Relaxed structures: Pnma PdGe(101) on Fm-3m Cu(111)

3 cells of PdGe(101) on 16 of Cu(111), with [10-1] along [1-21]; the film is strained by +2.4% and −4.3% in the plane and +1.8% along its normal. The learned potential PET-MAD placed the film on the substrate, for up to three pairs of terminations. DFT then relaxed up to 6 Å on each side of the interface, with the rest of the substrate held and the rest of the film rigid, and the same atoms of each slab alone.

The interface (96 Cu, 36 Ge and 36 Pd atoms), relaxed in r2SCAN+rVV10:
168
Lattice="0 8.7432 0 -10.0957 0 0 0 0 38.4" pbc="T T F"
Cu -8.833 0.724 7.379
Cu -6.309 0.724 7.379
Cu -3.785 0.724 7.379
Cu -1.261 0.724 7.379
Cu -7.571 2.909 7.379
Cu -5.047 2.909 7.379
Cu -2.523 2.909 7.379
Cu 0.001 2.909 7.379
Cu -8.833 5.095 7.379
Cu -6.309 5.095 7.379
Cu -3.785 5.095 7.379
Cu -1.261 5.095 7.379
Cu -7.571 7.281 7.379
Cu -5.047 7.281 7.379
Cu -2.523 7.281 7.379
Cu 0.001 7.281 7.379
Cu -7.572 1.452 9.407
Cu -5.048 1.452 9.407
Cu -2.524 1.452 9.407
Cu 0 1.452 9.407
Cu -8.834 3.638 9.407
Cu -6.31 3.638 9.407
Cu -3.786 3.638 9.407
Cu -1.262 3.638 9.407
Cu -7.572 5.824 9.407
Cu -5.048 5.824 9.407
Cu -2.524 5.824 9.407
Cu 0 5.824 9.407
Cu -8.834 8.009 9.407
Cu -6.31 8.009 9.407
Cu -3.786 8.009 9.407
Cu -1.262 8.009 9.407
Cu -10.091 0.002 11.439
Cu -7.567 0.002 11.439
Cu -5.043 0.002 11.439
Cu -2.519 0.002 11.439
Cu -8.829 2.188 11.439
Cu -6.305 2.188 11.439
Cu -3.781 2.188 11.439
Cu -1.257 2.188 11.439
Cu -10.091 4.374 11.439
Cu -7.567 4.374 11.439
Cu -5.043 4.374 11.439
Cu -2.519 4.374 11.439
Cu -8.829 6.559 11.439
Cu -6.305 6.559 11.439
Cu -3.781 6.559 11.439
Cu -1.257 6.559 11.439
Cu -8.828 0.745 13.491
Cu -6.306 0.747 13.485
Cu -3.78 0.746 13.487
Cu -1.255 0.746 13.484
Cu -10.086 2.932 13.496
Cu -7.571 2.933 13.499
Cu -5.045 2.936 13.523
Cu -2.514 2.936 13.517
Cu -8.829 5.111 13.503
Cu -6.309 5.108 13.507
Cu -3.78 5.1 13.513
Cu -1.251 5.11 13.505
Cu -10.083 7.292 13.485
Cu -7.575 7.29 13.481
Cu -5.05 7.275 13.454
Cu -2.508 7.278 13.457
Cu -3.777 7.964 15.434
Cu -7.55 1.486 15.532
Cu -2.532 1.483 15.545
Cu -0.005 1.484 15.529
Cu -8.827 8.039 15.536
Cu -6.306 7.997 15.476
Cu -1.25 8.008 15.489
Cu -5.032 1.48 15.554
Cu -3.775 3.63 15.625
Cu -8.833 3.679 15.581
Cu -6.33 3.667 15.59
Cu -1.229 3.675 15.582
Cu -10.079 5.839 15.572
Cu -7.576 5.837 15.569
Cu -5.041 5.813 15.562
Cu -2.515 5.817 15.561
Cu -4.977 8.653 17.413
Cu -2.596 8.68 17.424
Cu -7.46 0.035 17.527
Cu -8.826 2.252 17.546
Cu -0.072 0.049 17.551
Cu -6.294 2.266 17.628
Cu -1.267 2.27 17.587
Cu -5.048 4.379 17.639
Cu -2.504 4.379 17.647
Cu -3.772 6.514 17.62
Cu -6.325 6.568 17.583
Cu -1.233 6.591 17.578
Cu -8.829 6.667 17.608
Cu -7.591 4.397 17.733
Cu -3.78 2.194 17.83
Cu -10.072 4.399 17.777
Ge -8.761 0.753 19.385
Ge -1.832 0.821 19.4
Ge -5.516 0.854 19.419
Ge -8.717 5.646 19.735
Ge -2.067 5.749 19.686
Ge -5.316 5.777 19.677
Pd -7.079 7.63 20.026
Pd -0.29 7.588 20.027
Pd -3.688 7.802 19.967
Pd -8.716 3.212 20.091
Pd -5.343 3.277 20.08
Pd -2.038 3.259 20.072
Pd -3.688 5.174 21.643
Pd -7.019 5.165 21.663
Pd -0.343 5.158 21.665
Pd -8.729 0.73 21.826
Pd -5.362 0.739 21.84
Pd -2.006 0.738 21.826
Ge -7.038 2.667 21.885
Ge -3.684 2.67 21.888
Ge -0.326 2.664 21.868
Ge -7.043 7.628 22.512
Ge -3.683 7.636 22.476
Ge -0.322 7.627 22.51
Ge -8.73 5.505 23.514
Ge -5.354 5.507 23.527
Ge -2.013 5.507 23.524
Ge -8.733 1.797 24.157
Ge -5.369 1.802 24.172
Ge -1.995 1.798 24.165
Pd -7.057 3.69 24.355
Pd -3.68 3.687 24.36
Pd -0.312 3.689 24.352
Pd -8.731 8.021 24.383
Pd -5.356 8.019 24.381
Pd -2.009 8.019 24.379
Pd -7.048 1.144 26.012
Pd -3.683 1.144 26.012
Pd -0.318 1.144 26.012
Pd -8.731 5.497 26.035
Pd -5.365 5.497 26.035
Pd -2 5.497 26.035
Ge -7.047 7.378 26.239
Ge -3.682 7.378 26.239
Ge -0.317 7.378 26.239
Ge -7.051 3.657 26.848
Ge -3.686 3.657 26.848
Ge -0.321 3.657 26.848
Ge -8.732 1.524 27.875
Ge -5.367 1.524 27.875
Ge -2.002 1.524 27.875
Ge -8.734 6.515 28.505
Ge -5.369 6.515 28.505
Ge -2.003 6.515 28.505
Pd -7.049 8.45 28.605
Pd -3.684 8.45 28.605
Pd -0.319 8.45 28.605
Pd -8.735 3.989 28.685
Pd -5.369 3.989 28.685
Pd -2.004 3.989 28.685
Pd -7.051 5.89 30.197
Pd -3.686 5.89 30.197
Pd -0.321 5.89 30.197
Pd -8.729 1.43 30.31
Pd -5.363 1.43 30.31
Pd -1.998 1.43 30.31
Ge -7.046 3.362 30.63
Ge -3.681 3.362 30.63
Ge -0.316 3.362 30.63
Ge -7.057 8.296 31.091
Ge -3.692 8.296 31.091
Ge -0.326 8.296 31.091

The strained slab of Pnma PdGe(101) alone (36 Ge and 36 Pd atoms), relaxed in r2SCAN+rVV10:
72
Lattice="0 8.7432 0 -10.0957 0 0 0 0 25.6" pbc="T T F"
Ge -8.728 0.826 6.888
Ge -5.362 0.826 6.888
Ge -1.997 0.826 6.888
Ge -8.727 5.761 7.311
Ge -5.361 5.761 7.311
Ge -1.996 5.761 7.311
Pd -8.726 3.269 7.749
Pd -5.361 3.269 7.749
Pd -1.996 3.269 7.749
Pd -7.044 7.702 7.654
Pd -3.679 7.702 7.654
Pd -0.313 7.702 7.654
Pd -7.044 5.146 9.27
Pd -3.679 5.146 9.27
Pd -0.313 5.146 9.27
Pd -8.726 0.704 9.399
Pd -5.361 0.704 9.399
Pd -1.996 0.704 9.399
Ge -7.044 2.636 9.456
Ge -3.678 2.636 9.456
Ge -0.313 2.636 9.456
Ge -7.043 7.613 10.099
Ge -3.678 7.613 10.099
Ge -0.313 7.613 10.099
Ge -8.726 5.491 11.124
Ge -5.361 5.491 11.124
Ge -1.996 5.491 11.124
Ge -8.726 1.786 11.744
Ge -5.361 1.786 11.744
Ge -1.996 1.786 11.744
Pd -7.044 3.655 11.973
Pd -3.678 3.655 11.973
Pd -0.313 3.655 11.973
Pd -8.726 8.014 11.995
Pd -5.361 8.014 11.995
Pd -1.996 8.014 11.995
Pd -7.043 1.145 13.615
Pd -3.678 1.145 13.615
Pd -0.313 1.145 13.615
Pd -8.726 5.499 13.638
Pd -5.361 5.499 13.638
Pd -1.996 5.499 13.638
Ge -7.043 7.379 13.841
Ge -3.678 7.379 13.841
Ge -0.312 7.379 13.841
Ge -7.046 3.659 14.45
Ge -3.681 3.659 14.45
Ge -0.316 3.659 14.45
Ge -8.728 1.525 15.478
Ge -5.363 1.525 15.478
Ge -1.997 1.525 15.478
Ge -8.729 6.516 16.107
Ge -5.364 6.516 16.107
Ge -1.999 6.516 16.107
Pd -7.045 8.452 16.207
Pd -3.679 8.452 16.207
Pd -0.314 8.452 16.207
Pd -8.73 3.99 16.287
Pd -5.365 3.99 16.287
Pd -2 3.99 16.287
Pd -7.047 5.891 17.799
Pd -3.682 5.891 17.799
Pd -0.316 5.891 17.799
Pd -8.724 1.432 17.912
Pd -5.359 1.432 17.912
Pd -1.994 1.432 17.912
Ge -7.041 3.364 18.232
Ge -3.676 3.364 18.232
Ge -0.311 3.364 18.232
Ge -7.052 8.298 18.693
Ge -3.687 8.298 18.693
Ge -0.322 8.298 18.693

The interface (96 Cu, 36 Ge and 36 Pd atoms), relaxed in r2SCAN+rVV10:
168
Lattice="0 8.7432 0 -10.0957 0 0 0 0 38.4" pbc="T T F"
Cu -8.833 0.724 7.506
Cu -6.309 0.724 7.506
Cu -3.785 0.724 7.506
Cu -1.261 0.724 7.506
Cu -7.571 2.909 7.506
Cu -5.047 2.909 7.506
Cu -2.523 2.909 7.506
Cu 0.001 2.909 7.506
Cu -8.833 5.095 7.506
Cu -6.309 5.095 7.506
Cu -3.785 5.095 7.506
Cu -1.261 5.095 7.506
Cu -7.571 7.281 7.506
Cu -5.047 7.281 7.506
Cu -2.523 7.281 7.506
Cu 0.001 7.281 7.506
Cu -7.572 1.452 9.534
Cu -5.048 1.452 9.534
Cu -2.524 1.452 9.534
Cu 0 1.452 9.534
Cu -8.834 3.638 9.534
Cu -6.31 3.638 9.534
Cu -3.786 3.638 9.534
Cu -1.262 3.638 9.534
Cu -7.572 5.824 9.534
Cu -5.048 5.824 9.534
Cu -2.524 5.824 9.534
Cu 0 5.824 9.534
Cu -8.834 8.009 9.534
Cu -6.31 8.009 9.534
Cu -3.786 8.009 9.534
Cu -1.262 8.009 9.534
Cu -10.091 0.002 11.566
Cu -7.567 0.002 11.566
Cu -5.043 0.002 11.566
Cu -2.519 0.002 11.566
Cu -8.829 2.188 11.566
Cu -6.305 2.188 11.566
Cu -3.781 2.188 11.566
Cu -1.257 2.188 11.566
Cu -10.091 4.374 11.566
Cu -7.567 4.374 11.566
Cu -5.043 4.374 11.566
Cu -2.519 4.374 11.566
Cu -8.829 6.559 11.566
Cu -6.305 6.559 11.566
Cu -3.781 6.559 11.566
Cu -1.257 6.559 11.566
Cu -8.828 0.743 13.639
Cu -6.314 0.742 13.616
Cu -3.783 0.735 13.596
Cu -1.25 0.739 13.611
Cu -7.56 2.915 13.633
Cu -5.032 2.93 13.619
Cu -2.528 2.931 13.619
Cu -0.006 2.917 13.63
Cu -8.831 5.095 13.599
Cu -6.301 5.106 13.611
Cu -3.78 5.116 13.62
Cu -1.263 5.108 13.615
Cu -10.079 7.299 13.62
Cu -7.579 7.298 13.619
Cu -5.055 7.296 13.615
Cu -2.511 7.295 13.616
Cu -5.052 1.473 15.634
Cu -2.517 1.47 15.628
Cu -10.089 5.83 15.631
Cu -7.573 5.827 15.622
Cu -3.785 8.019 15.628
Cu -10.084 1.469 15.72
Cu -7.575 1.469 15.741
Cu -8.835 3.626 15.659
Cu -6.279 3.653 15.677
Cu -3.777 3.687 15.709
Cu -1.285 3.662 15.685
Cu -5.041 5.839 15.676
Cu -2.523 5.839 15.69
Cu -6.336 8.039 15.665
Cu -1.234 8.036 15.661
Cu -8.828 8.051 15.73
Cu -5.052 0.029 17.634
Cu -2.524 0.032 17.635
Cu -3.78 2.175 17.629
Cu -7.576 4.376 17.643
Cu -8.825 6.539 17.637
Cu -6.331 6.567 17.638
Cu -6.274 2.191 17.73
Cu -1.292 2.184 17.693
Cu -10.082 4.381 17.666
Cu -3.787 6.612 17.72
Cu -1.235 6.581 17.655
Cu -0.018 0.03 17.827
Cu -5.059 4.384 17.823
Cu -7.555 0.023 17.871
Cu -8.841 2.212 17.865
Cu -2.506 4.381 17.875
Ge -3.854 0.672 19.828
Ge -7.256 5.641 19.81
Ge -0.486 5.622 19.838
Pd -7.247 3.162 19.89
Pd -3.88 3.153 19.931
Pd -0.493 3.156 19.89
Ge -3.878 5.584 19.918
Pd -5.524 7.54 19.891
Pd -2.208 7.52 19.89
Pd -8.929 7.566 19.931
Ge -7.207 0.653 20.342
Ge -0.545 0.653 20.308
Ge -8.917 2.709 21.618
Ge -5.565 2.665 21.614
Ge -2.185 2.664 21.608
Ge -8.92 6.433 22.165
Ge -5.559 6.449 22.157
Ge -2.191 6.445 22.162
Pd -8.925 0.227 22.399
Pd -5.58 0.213 22.414
Pd -2.165 0.211 22.408
Pd -7.227 4.558 22.425
Pd -3.877 4.559 22.43
Pd -0.518 4.556 22.423
Pd -7.249 7.06 24.038
Pd -3.875 7.078 24.025
Pd -0.5 7.061 24.037
Pd -8.922 2.72 24.09
Pd -5.56 2.716 24.089
Pd -2.189 2.717 24.085
Ge -7.242 0.811 24.246
Ge -3.872 0.815 24.227
Ge -0.508 0.812 24.245
Ge -7.24 4.537 24.881
Ge -3.874 4.537 24.881
Ge -0.509 4.537 24.881
Ge -8.923 6.668 25.892
Ge -5.557 6.668 25.892
Ge -2.192 6.668 25.892
Ge -8.924 1.661 26.515
Ge -5.559 1.661 26.515
Ge -2.193 1.661 26.515
Pd -8.923 4.161 26.725
Pd -5.558 4.161 26.725
Pd -2.193 4.161 26.725
Pd -7.239 8.502 26.681
Pd -3.874 8.502 26.681
Pd -0.508 8.502 26.681
Pd -7.242 2.29 28.335
Pd -3.876 2.29 28.335
Pd -0.511 2.29 28.335
Pd -8.918 6.679 28.336
Pd -5.553 6.679 28.336
Pd -2.188 6.679 28.336
Ge -7.236 4.844 28.626
Ge -3.871 4.844 28.626
Ge -0.506 4.844 28.626
Ge -7.239 8.594 29.18
Ge -3.874 8.594 29.18
Ge -0.509 8.594 29.18
Ge -8.924 1.905 30.41
Ge -5.559 1.905 30.41
Ge -2.193 1.905 30.41
Pd -7.244 3.795 30.828
Pd -3.879 3.795 30.828
Pd -0.514 3.795 30.828
Pd -8.921 8.145 30.843
Pd -5.556 8.145 30.843
Pd -2.191 8.145 30.843
Ge -8.924 5.671 30.95
Ge -5.559 5.671 30.95
Ge -2.194 5.671 30.95

The strained slab of Pnma PdGe(101) alone (36 Ge and 36 Pd atoms), relaxed in r2SCAN+rVV10:
72
Lattice="0 8.7432 0 -10.0957 0 0 0 0 25.6" pbc="T T F"
Pd -7.246 3.106 7.327
Pd -3.881 3.106 7.327
Pd -0.515 3.106 7.327
Ge -7.246 5.581 7.3
Ge -3.88 5.581 7.3
Ge -0.515 5.581 7.3
Pd -8.928 7.448 7.314
Pd -5.563 7.448 7.314
Pd -2.198 7.448 7.314
Ge -7.246 0.606 7.767
Ge -3.881 0.606 7.767
Ge -0.515 0.606 7.767
Ge -8.929 2.658 9
Ge -5.564 2.658 9
Ge -2.198 2.658 9
Ge -8.929 6.418 9.563
Ge -5.564 6.418 9.563
Ge -2.198 6.418 9.563
Pd -8.929 0.191 9.825
Pd -5.564 0.191 9.825
Pd -2.198 0.191 9.825
Pd -7.246 4.573 9.851
Pd -3.881 4.573 9.851
Pd -0.516 4.573 9.851
Pd -8.929 2.751 11.504
Pd -5.564 2.751 11.504
Pd -2.198 2.751 11.504
Pd -7.247 7.093 11.47
Pd -3.881 7.093 11.47
Pd -0.516 7.093 11.47
Ge -7.246 0.849 11.658
Ge -3.881 0.849 11.658
Ge -0.516 0.849 11.658
Ge -7.246 4.564 12.294
Ge -3.881 4.564 12.294
Ge -0.516 4.564 12.294
Ge -8.929 6.696 13.305
Ge -5.564 6.696 13.305
Ge -2.199 6.696 13.305
Ge -8.931 1.688 13.929
Ge -5.565 1.688 13.929
Ge -2.2 1.688 13.929
Pd -8.93 4.189 14.139
Pd -5.565 4.189 14.139
Pd -2.199 4.189 14.139
Pd -7.245 8.529 14.095
Pd -3.88 8.529 14.095
Pd -0.515 8.529 14.095
Pd -7.248 2.318 15.749
Pd -3.883 2.318 15.749
Pd -0.518 2.318 15.749
Pd -8.925 6.706 15.75
Pd -5.56 6.706 15.75
Pd -2.195 6.706 15.75
Ge -7.243 4.871 16.04
Ge -3.878 4.871 16.04
Ge -0.512 4.871 16.04
Ge -7.246 8.621 16.594
Ge -3.881 8.621 16.594
Ge -0.515 8.621 16.594
Ge -8.931 1.932 17.823
Ge -5.565 1.932 17.823
Ge -2.2 1.932 17.823
Pd -7.251 3.822 18.241
Pd -3.886 3.822 18.241
Pd -0.521 3.822 18.241
Pd -8.928 8.172 18.257
Pd -5.563 8.172 18.257
Pd -2.198 8.172 18.257
Ge -8.931 5.698 18.364
Ge -5.565 5.698 18.364
Ge -2.2 5.698 18.364
